Relaxed structures: MgTe/Cd0.25Mg0.75Te on CdTe(001)

Each layer is strained to the substrate's lattice, and an alloy is one quasirandom cell.

A superlattice of the two layers (Cd7Mg41Te48), relaxed in r2SCAN:
96
Lattice="9.232 0 0 0 9.232 0 0 0 38.2672" pbc="T T T"
Mg 4.619 0.001 0.812
Mg 9.23 0.001 0.81
Mg 4.619 4.615 0.819
Mg 9.23 4.615 0.812
Te 2.308 0 2.392
Te 6.926 0 2.404
Te 2.307 4.615 2.395
Te 6.927 4.616 2.407
Mg 2.308 2.307 3.981
Mg 6.925 2.307 3.989
Mg 2.308 6.925 3.981
Mg 6.925 6.925 3.988
Te 0.003 2.308 5.572
Te 4.614 2.308 5.571
Te 0.003 6.924 5.572
Te 4.614 6.924 5.571
Mg 0.001 0 7.157
Mg 4.615 0 7.157
Mg 0.001 4.616 7.157
Mg 4.615 4.616 7.157
Te 2.308 0 8.744
Te 6.924 0 8.743
Te 2.308 4.616 8.745
Te 6.924 4.616 8.744
Mg 2.307 2.308 10.33
Mg 6.924 2.308 10.33
Mg 2.307 6.924 10.33
Mg 6.924 6.924 10.33
Te 0 2.307 11.918
Te 4.615 2.306 11.915
Te 0 6.925 11.918
Te 4.615 6.926 11.916
Mg 0.001 0 13.507
Mg 4.614 0 13.504
Mg 0.001 4.616 13.503
Mg 4.614 4.616 13.498
Te 2.308 0 15.095
Te 6.922 0 15.089
Te 2.31 4.616 15.089
Te 6.92 4.616 15.083
Mg 2.314 2.31 16.68
Mg 6.916 2.31 16.672
Mg 2.314 6.922 16.678
Mg 6.916 6.922 16.67
Te 9.227 2.34 18.245
Te 9.226 6.89 18.245
Te 4.619 2.311 18.271
Te 4.619 6.921 18.271
Mg 4.627 9.231 19.849
Mg 4.629 4.615 19.865
Mg 9.218 4.615 19.872
Cd 9.212 9.23 19.862
Te 2.335 0.001 21.447
Te 2.309 4.616 21.424
Te 6.887 0.002 21.497
Te 6.922 4.615 21.471
Cd 2.31 2.314 23.089
Mg 6.924 2.316 23.069
Cd 2.31 6.92 23.088
Mg 6.924 6.918 23.063
Te 4.651 2.31 24.704
Te 9.199 2.309 24.699
Te 4.654 6.922 24.698
Te 9.196 6.924 24.693
Mg 4.625 4.618 26.278
Mg 9.223 4.618 26.277
Mg 4.625 9.231 26.277
Mg 9.223 9.231 26.278
Te 2.309 4.651 27.841
Te 2.309 9.201 27.845
Te 6.923 4.618 27.875
Te 6.924 9.23 27.878
Cd 2.315 2.311 29.461
Mg 6.918 2.309 29.454
Mg 2.314 6.925 29.473
Mg 6.917 6.923 29.463
Te 9.227 6.891 31.039
Te 4.649 2.31 31.089
Te 9.2 2.338 31.064
Te 4.619 6.921 31.063
Mg 4.63 4.623 32.666
Mg 9.218 4.622 32.674
Mg 4.628 9.224 32.651
Cd 9.211 9.224 32.665
Te 2.335 -0.001 34.247
Te 2.31 4.618 34.224
Te 6.922 4.619 34.276
Te 6.886 9.228 34.303
Cd 2.312 2.315 35.887
Mg 6.924 2.315 35.868
Cd 2.312 6.919 35.89
Mg 6.924 6.916 35.874
Te 4.651 2.311 37.504
Te 9.2 2.309 37.496
Te 4.651 6.92 37.507
Te 9.201 6.923 37.5
